Relaxed structures: amorphous Ni42W35B15P8

A learned potential made each cell by melting and quenching, and DFT then relaxed it at 0 K.

A cell of the glass, with its volume free (B14Ni41P8W34), relaxed in r2SCAN:
97
Lattice="10.5154 0 0 0 10.5154 0 0 0 10.5154" pbc="T T T"
P 2.918 1.376 0.052
Ni 6.681 4.034 0.185
W 5.907 6.697 0.167
Ni 8.38 7.724 0.326
Ni 2.803 3.552 0.519
W 9.169 3.417 0.633
B 0.861 4.067 0.625
P 0.165 8.442 0.611
Ni 4.237 10.313 0.732
W 10.289 6.062 0.902
P 10.032 1.279 1.119
W 8.687 9.961 1.164
W 1.436 10.402 1.21
Ni 3.835 5.949 1.265
W 6.712 1.455 1.377
W 7.796 5.757 1.84
Ni 4.337 8.158 1.827
Ni 1.825 7.639 1.95
W 5.218 4.064 2.098
Ni 1.713 5.115 2.146
B 7.503 3.492 2.217
W 3.9 1.799 2.391
W 1.141 2.504 2.428
B 3.016 9.478 2.374
Ni 8.918 2.018 2.926
Ni 5.709 6.596 2.923
W 9.567 7.843 3.017
B 3.004 3.757 3.071
W 9.811 4.566 3.12
P 7.177 8.068 3.32
Ni 7.574 10.248 3.321
W 5.003 10.123 3.375
Ni 10.243 10.458 3.516
Ni 2.224 0.243 3.666
W 3.501 5.981 3.691
W 6.558 2.088 3.952
B 1.392 4.178 3.959
Ni 6.787 4.642 3.988
Ni 2.949 8.473 4.145
W 1.023 6.529 4.372
Ni 4.594 3.593 4.45
B 4.48 1.397 4.612
Ni 2.639 2.301 4.738
P 0.797 8.953 4.68
W 0.12 2.281 4.903
W 8.58 6.179 4.873
Ni 8.512 3.43 5.034
W 5.344 8.16 5.078
Ni 8.635 0.858 5.181
Ni 2.579 4.578 5.509
W 8.078 8.849 5.465
Ni 5.255 5.589 5.601
Ni 6.169 0.229 5.681
Ni 0.019 4.658 5.697
B 6.074 3.782 5.842
Ni 1.225 0.253 5.854
Ni 3.139 6.859 6.063
W 3.66 10.487 6.159
Ni 10.258 7.757 6.285
Ni 4.754 2.294 6.498
Ni 7.529 4.845 6.798
W 7.393 2.278 6.856
B 4.917 6.967 6.938
B 3.958 8.492 6.95
W 1.682 2.712 7.063
P 8.057 0.022 7.216
B 9.546 5.616 7.277
Ni 8.225 7.147 7.347
Ni 10.084 1.051 7.413
W 1.39 5.723 7.434
W 1.773 8.693 7.507
Ni 9.588 3.522 7.571
W 6.16 8.781 7.589
W 3.798 4.772 7.692
B 1.652 0.476 7.86
Ni 6.03 6.106 8.253
Ni 3.427 1.589 8.446
Ni 5.772 3.516 8.404
W 5.926 0.853 8.542
Ni 3.807 7.274 8.589
Ni 8.592 9.126 8.739
Ni 3.994 9.692 8.755
B 2.013 3.955 8.914
W 10.347 7.298 8.883
P 7.865 3.174 9.063
B 7.315 7.602 9.135
Ni 0.136 4.611 9.345
Ni 0.368 9.971 9.265
W 8.313 5.547 9.402
W 8.657 1.006 9.564
W 0.827 2.066 9.554
P 4.591 4.624 10.049
W 2.18 5.944 10.049
Ni 2.23 8.482 9.999
B 4.292 8.364 10.327
W 6.362 9.383 10.315
Ni 4.862 2.348 10.431

A cell of the glass, with its volume free (B16Ni43P8W36), relaxed in r2SCAN:
103
Lattice="10.6962 0 0 0 10.6962 0 0 0 10.6962" pbc="T T T"
W 9.973 10.037 0.046
B 4.394 1.84 0.143
B 0.324 1.358 0.256
Ni 9.606 4.508 0.594
W 5.152 10.273 0.606
Ni 3.27 3.645 0.755
B 5.135 4.792 0.83
W 4.539 7.33 1.248
Ni 5.547 2.761 1.519
W 0.86 3.159 1.465
Ni 6.982 6.936 1.534
Ni 3.329 1.268 1.644
Ni 1.086 0.422 1.742
W 1.947 6.284 1.77
Ni 0.25 8.484 1.785
W 8.38 8.944 1.768
Ni 7.166 0.543 1.883
Ni 8.081 3.137 1.932
B 8.275 5.318 1.886
W 2.877 9.305 1.871
Ni 9.49 1.146 2.218
Ni 9.945 6.326 2.409
B 9.859 4.184 2.471
B 2.426 4.295 2.504
Ni 6.461 4.943 2.618
Ni 4.156 5.18 2.666
W 5.831 9.036 2.996
B 5.57 6.749 3.291
W 5.073 0.86 3.424
P 0.596 1.83 3.402
Ni 3.2 2.849 3.55
B 9.723 8.172 3.519
P 5.346 3.405 3.643
Ni 3.598 7.428 3.71
Ni 2.473 0.514 3.785
Ni 1.082 7.619 3.833
W 0.127 10.091 3.788
Ni 7.327 1.973 3.917
W 0.77 4.304 4.041
W 7.816 7.053 3.951
W 8.551 4.483 4.136
B 2.221 9.194 4.13
W 8.191 10.222 4.05
Ni 4.021 9.635 4.7
P 2.264 6.069 4.808
Ni 9.621 1.682 4.87
Ni 10.119 6.366 5.051
W 5.898 5.344 5.241
Ni 5.595 7.899 5.166
W 1.491 2.197 5.609
Ni 3.228 4.231 5.568
W 6.161 0.055 5.738
Ni 3.699 1.193 5.724
W 9.87 8.702 5.75
B 7.807 1.742 5.889
W 5.684 2.734 5.882
Ni 1.743 10.035 5.926
Ni 7.472 8.718 6.036
B 10.682 0.379 6.115
P 9.957 4.582 6.224
Ni 1.387 7.541 6.263
Ni 7.999 3.717 6.402
W 3.893 6.837 6.463
Ni 8.632 0.065 6.62
W 8.005 6.326 6.612
Ni 4.154 9.778 7.216
B 4.987 1.001 7.344
W 1.227 4.178 7.396
P 4.341 4.782 7.422
W 9.896 2.118 7.555
Ni 3.827 2.709 7.636
Ni 5.831 7.806 7.741
W 1.952 1.096 7.852
W 10.4 6.685 7.9
P 2.285 8.828 7.858
Ni 6.405 4.615 7.975
W 6.992 2.089 8.079
W 0.061 9.845 8.052
Ni 2.201 6.573 8.279
W 8.257 8.641 8.319
Ni 6.226 10.202 8.621
W 9.071 4.441 8.726
Ni 8.459 0.358 8.985
P 7.263 6.462 9.026
Ni 4.309 0.821 9.155
Ni 2.961 4.414 9.163
B 0.017 1 9.304
B 10.084 8.299 9.379
Ni 1.006 2.828 9.544
B 3.082 2.418 9.642
W 4.109 8.639 9.569
Ni 5.193 6.019 9.721
Ni 5.085 3.392 9.765
W 1.348 8.151 10.227
W 2.18 0.02 10.27
W 0.834 5.417 10.252
P 3.105 6.336 10.277
Ni 6.645 8.359 10.332
Ni 6.6 1.515 10.393
W 9.078 2.271 10.416
W 7.183 4.481 10.6
W 9.085 6.938 10.654
B 7.534 10.292 10.657

A cell of the glass, with its volume free (B14Ni41P8W34), relaxed in r2SCAN:
97
Lattice="10.5226 0 0 0 10.5226 0 0 0 10.5226" pbc="T T T"
Ni 9.114 0.638 0.045
W 6.542 5.305 0.491
Ni 3.154 6.751 0.63
P 2.486 3.781 0.768
W 9.393 8.729 0.76
Ni 7.117 9.592 0.934
Ni 6.923 2.259 1.016
W 0.257 4.52 1.155
Ni 4.516 2.852 1.309
W 2.533 0.912 1.353
P 9.385 2.413 1.444
Ni 5.037 0.454 1.522
P 7.624 7.223 1.607
W 5.301 7.826 1.719
W 1.726 8.778 1.723
P 0.083 6.897 1.761
Ni 8.254 4.17 1.983
Ni 10.513 0.619 2.097
B 6.234 3.771 2.202
W 4.344 5.277 2.344
B 3.189 7.364 2.576
B 5.947 1.786 2.727
Ni 1.799 5.848 2.742
Ni 2.513 3.301 2.907
P 8.626 9.927 2.855
Ni 8.276 1.519 3.118
Ni 3.849 9.433 3.081
B 1.519 1.567 3.228
Ni 6.462 10.068 3.203
Ni 9.609 5.68 3.278
Ni 10.286 8.663 3.339
W 10.496 3.208 3.5
W 6.767 5.758 3.458
Ni 1.594 10.262 3.726
Ni 5.123 3.406 3.825
W 3.908 1.268 3.895
B 6.25 7.989 3.862
Ni 8.243 7.749 4.045
Ni 1.785 7.882 4.265
W 4.271 7.175 4.406
Ni 8.281 3.638 4.473
Ni 3.068 4.799 4.659
B 5.008 5.121 4.767
Ni 0.791 5.638 4.948
W 6.615 1.694 4.967
B 10.226 7.382 5.028
Ni 1.521 1.928 5.147
Ni 8.145 10.043 5.074
Ni 9.55 1.511 5.294
W 5.576 9.488 5.426
Ni 8.835 5.819 5.535
W 2.949 9.845 5.693
Ni 6.614 4.554 5.8
W 0.312 9.525 5.873
B 4.593 0.935 5.979
W 6.591 7.08 6.105
W 10.261 3.763 6.181
Ni 2.384 6.755 6.274
B 3.022 1.717 6.447
Ni 8.854 8.059 6.442
Ni 4.511 5.61 6.649
W 4.842 3.025 6.663
W 2.275 4 6.828
P 4.144 7.842 6.81
B 7.273 9.143 7.034
W 7.899 2.847 7.175
Ni 9.009 0.214 7.278
W 6.416 0.663 7.313
W 0.249 6.608 7.347
W 1.176 0.886 7.567
Ni 8.818 5.206 7.923
Ni 3.906 0.628 7.986
W 2.295 8.824 8.137
Ni 5.373 8.93 8.124
P 10.166 2.61 8.232
B 4.099 4.472 8.267
W 6.368 5.041 8.353
Ni 2.754 6.06 8.581
W 10.04 8.85 8.571
W 7.444 7.382 8.704
Ni 0.499 4.573 8.949
W 2.871 2.752 9.089
Ni 7.73 9.711 9.091
P 7.567 1.386 9.335
W 5.559 2.77 9.274
B 2.474 0.531 9.486
Ni 5.697 0.208 9.748
Ni 5.057 7.011 9.674
W 8.598 3.506 9.867
W 1.092 7.294 9.935
B 5.939 8.752 10.093
B 4.069 1.101 10.192
Ni 4.148 4.78 10.226
Ni 0.935 10.059 10.198
W 9.075 6.131 10.317
W 0.688 2.099 10.364
W 3.636 9.237 10.381

A cell of the glass, with its volume free (B16Ni43P8W36), relaxed in r2SCAN:
103
Lattice="10.7028 0 0 0 10.7028 0 0 0 10.7028" pbc="T T T"
Ni 1.181 0.605 0.433
Ni 10.093 6.539 0.498
Ni 9.522 1.331 0.56
Ni 0.312 9.002 0.684
W 8.024 4.727 0.838
Ni 3.634 1.062 0.857
B 2.182 2.323 0.908
W 5.78 2.318 0.966
Ni 2.147 7.361 1.043
P 10.431 4.316 1.132
P 2.957 5.351 1.109
Ni 4.792 7.581 1.083
W 7.581 7.301 1.181
W 8.271 9.896 1.259
Ni 5.723 10.561 1.32
B 8.027 2.496 1.515
W 5.343 5.138 1.502
B 9.711 8.052 1.796
W 0.535 2.305 2.42
W 3.473 3.258 2.504
Ni 1.266 4.923 2.54
P 3.432 8.627 2.521
Ni 10.383 10.488 2.58
W 2.138 10.649 2.563
B 5.917 6.882 2.82
Ni 6.19 8.787 2.777
Ni 9.068 3.736 2.903
Ni 8.708 1.372 3.01
Ni 9.795 6.215 2.957
Ni 3.081 6.386 3.088
W 0.912 8.134 3.121
P 6.921 0.169 3.192
Ni 7.473 5.602 3.161
W 6.578 3.143 3.283
W 4.509 0.923 3.389
W 8.764 8.669 3.709
B 10.374 1.235 4.233
W 5.176 5.204 4.189
B 0.861 5.898 4.197
B 8.606 6.576 4.55
W 2.043 1.812 4.611
B 4.269 2.858 4.552
Ni 0.169 3.841 4.562
W 4.451 7.836 4.644
Ni 6.761 7.276 4.772
Ni 2.93 9.834 4.767
W 2.626 4.534 4.886
Ni 6.45 9.691 5.001
Ni 6.441 1.34 5.111
W 0.18 9.71 5.1
Ni 10.327 7.076 5.249
Ni 8.678 0.242 5.334
W 8.485 2.765 5.295
Ni 2.021 7.161 5.259
Ni 7.827 5.05 5.467
B 4.577 9.866 6.052
Ni 0.019 1.515 6.177
W 5.516 3.717 6.228
W 4.153 1.336 6.324
B 1.207 3.395 6.282
W 8.325 8.432 6.444
Ni 3.959 5.974 6.482
Ni 9.898 4.068 6.802
Ni 3.29 8.352 6.804
B 2.031 1.948 6.931
B 6.969 2.115 6.867
Ni 5.706 8.467 6.91
W 1.968 10.469 6.94
Ni 6.454 6.274 7.042
W 1.206 5.519 7.187
W 0.488 8.156 7.315
W 6.873 10.658 7.355
Ni 3.106 3.541 7.547
Ni 9.094 6.272 7.5
W 9.776 10.311 7.73
W 7.535 4.191 7.882
W 8.851 1.969 8.03
Ni 0.65 2.741 8.168
Ni 4.39 10.139 8.243
B 7.095 7.765 8.251
Ni 5.036 4.889 8.447
W 5.43 2.211 8.583
B 2.698 9.006 8.586
P 3.008 5.497 8.736
W 4.558 7.465 8.817
W 2.681 1.35 9.067
P 10.61 6.61 9.1
Ni 1.054 9.84 9.276
B 0.138 1.061 9.361
W 9.706 4.401 9.394
Ni 1.971 7.388 9.387
W 8.923 8.379 9.432
Ni 6.851 6.272 9.613
Ni 7.885 0.203 9.65
P 5.185 0.366 10.025
Ni 7.766 2.64 10.149
P 6.137 4.175 10.084
W 6.274 8.867 10.138
B 9.885 10.367 10.123
Ni 1.404 5.151 10.237
W 3.635 3.524 10.309
Ni 0.687 2.815 10.447
W 3.285 9.413 10.7

A cell of the glass, with its volume free (B14Ni41P8W34), relaxed in r2SCAN:
97
Lattice="10.4921 0 0 0 10.4921 0 0 0 10.4921" pbc="T T T"
P 8.548 7.108 0.129
W 0.026 10.313 0.177
W 5.897 5.914 0.301
Ni 7.688 9.733 0.329
Ni 5.127 9.1 0.357
B 5.05 3.751 0.665
Ni 1.267 4.311 0.685
W 5.779 1.503 0.822
Ni 3.298 2.962 0.826
Ni 2.025 6.553 0.764
P 4.003 7.276 1.164
Ni 8.259 3.2 1.297
B 0.861 8.142 1.362
W 0.053 2.07 1.47
W 2.966 0.772 1.693
Ni 8.289 0.799 1.734
Ni 8.025 5.506 1.67
Ni 7.283 7.776 1.664
Ni 9.466 8.786 1.714
Ni 10.333 6.531 1.987
W 3.775 5.011 2.226
Ni 6.224 9.759 2.28
Ni 3.882 9.044 2.525
Ni 1.378 9.633 2.483
W 6.343 4.002 2.553
B 1.466 5.354 2.603
Ni 10.035 4.291 2.68
Ni 1.805 3.419 2.801
B 4.714 0.39 2.915
W 5.514 7.007 3.147
Ni 6.45 1.366 3.278
Ni 9.938 0.317 3.361
Ni 8.515 2.408 3.394
W 2.242 7.329 3.384
W 4.172 2.583 3.477
Ni 1.636 1.348 3.675
B 10.406 2.386 3.781
W 7.971 9.051 3.814
W 8.209 6.43 3.934
Ni 10.416 8.254 3.883
W 0.317 5.89 4.599
W 2.817 4.762 4.722
W 5.426 9.538 4.708
W 2.954 10.004 4.716
Ni 6.699 3.201 4.875
Ni 9.047 4.124 4.892
W 5.309 5.237 5.003
Ni 0.821 3.187 5.317
P 9.796 9.968 5.347
P 6.619 1.138 5.37
Ni 3.791 7.338 5.444
P 2.878 1.91 5.495
Ni 6.468 7.39 5.528
W 9.045 1.808 5.801
Ni 0.944 0.772 5.96
B 2.114 6.382 6.128
W 9.027 7.856 6.138
B 9.107 5.652 6.158
W 1.293 8.558 6.207
Ni 4.58 3.127 6.312
Ni 7.327 4.942 6.424
Ni 7.645 10.081 6.462
B 1.481 4.724 6.637
B 3.702 8.945 6.669
W 4.784 0.603 6.9
Ni 0.311 6.218 7.095
Ni 3.465 5.167 7.215
W 9.809 3.79 7.426
P 6.91 8.302 7.435
W 6.954 2.506 7.467
W 2.179 2.811 7.612
Ni 5.104 6.967 7.583
B 8.469 0.863 7.828
W 2.424 10.46 7.842
B 10.403 7.879 7.977
Ni 10.473 1.161 8.152
Ni 5.837 4.78 8.253
W 8.517 6.319 8.327
W 2.46 7.388 8.308
B 7.886 4.159 8.593
Ni 4.467 9.085 8.551
B 0.809 9.142 8.747
W 8.92 9.379 8.727
W 6.467 0.174 8.907
Ni 1.248 5.121 8.922
W 4.497 2.641 8.959
P 0.492 2.922 9.513
Ni 6.711 7.908 9.484
B 4.567 7.315 9.554
W 8.608 1.876 9.807
W 3.655 5.133 9.759
P 4.066 0.374 9.906
Ni 2.001 1.425 9.913
Ni 0.136 7.478 9.984
Ni 6.721 3.583 10.08
W 9.432 4.737 10.272
W 2.43 9.082 10.463

A cell of the glass, with its volume free (B16Ni43P8W36), relaxed in r2SCAN:
103
Lattice="10.6913 0 0 0 10.6913 0 0 0 10.6913" pbc="T T T"
Ni 1.307 6.001 0.102
B 7.376 9.08 0.116
Ni 4.935 0.71 0.191
W 3.289 9.606 0.248
Ni 6.687 2.319 0.38
W 9.579 9.383 0.436
Ni 6.012 6.382 0.517
W 4.161 3.116 0.602
B 8.098 5.815 0.686
B 9.403 0.872 1.1
Ni 9.836 6.816 1.056
Ni 5.508 8.759 1.211
W 10.328 4.226 1.446
W 3.52 6.983 1.384
W 1.176 8.351 1.375
W 7.091 0.053 1.499
P 1.565 2.484 1.528
Ni 0.822 0.268 1.648
Ni 3.221 1.028 1.924
W 7.126 4.317 1.923
Ni 2.333 4.744 1.89
B 0.75 6.06 2.054
W 7.744 7.914 2.067
B 4.817 10.462 2.082
Ni 8.362 2.143 2.286
B 9.882 8.374 2.5
Ni 4.658 4.541 2.641
W 5.547 2.047 2.69
P 5.676 6.498 2.692
Ni 3.04 9.441 2.828
W 9.242 10.441 3.099
Ni 0.081 2.182 3.189
Ni 9.129 6.005 3.17
Ni 2.705 2.912 3.411
Ni 2.093 6.717 3.4
P 9.073 3.843 3.478
B 4.103 0.458 3.64
B 2.819 4.807 3.814
Ni 4.404 7.965 3.811
W 6.13 9.786 3.816
Ni 0.703 4.657 4.003
W 0.806 9.307 3.979
P 7.477 1.088 4.095
Ni 2.056 0.767 4.15
Ni 9.066 8.248 4.397
P 0.214 6.994 4.533
W 6.991 4.643 4.59
Ni 4.748 3.363 4.735
W 6.852 7.228 4.696
B 1.205 2.585 4.834
B 5.317 0.976 4.864
W 4.391 5.854 4.945
Ni 10.541 0.821 5.198
Ni 3.728 10.075 5.28
Ni 2.455 7.812 5.388
Ni 9.184 6.048 5.529
W 9.627 3.301 5.705
Ni 2.596 4.087 5.743
Ni 8.558 10.107 5.854
B 8.673 1.431 6.14
W 6.73 2.432 6.063
W 3.747 1.77 6.273
Ni 0.934 6.062 6.323
W 4.851 8.328 6.544
W 10.685 8.735 6.517
Ni 1.728 0.096 6.578
B 5.866 6.336 6.604
Ni 5.786 10.664 6.613
Ni 1.189 2.387 6.765
W 7.46 8.058 7.048
P 2.385 8.856 7.19
W 5.127 4.298 7.252
W 3.252 6.171 7.287
P 10.222 4.73 7.402
W 7.702 5.22 7.359
W 10.141 0.708 7.623
P 7.622 0.223 7.727
Ni 9.666 6.886 7.76
W 8.347 2.701 8.288
W 3.667 0.136 8.406
W 2.966 3.058 8.447
B 1.495 1.213 8.505
Ni 1.38 5.082 8.49
Ni 5.674 6.733 8.642
Ni 9.184 9.31 8.564
W 5.78 1.795 8.667
Ni 3.588 8.175 8.831
Ni 0.166 2.907 8.86
W 5.943 9.432 9.13
W 1.251 9.694 9.214
B 4.862 3.711 9.324
W 7.996 7.266 9.69
Ni 0.052 7.634 9.652
W 6.848 4.488 9.772
W 9.65 5.055 9.764
Ni 8.032 0.499 9.868
W 3.677 5.539 9.86
Ni 10.503 0.878 10.103
B 2.149 7.675 10.145
B 4.806 7.732 10.306
Ni 2.357 1.333 10.352
Ni 1.695 3.731 10.478
Ni 8.995 2.687 10.686
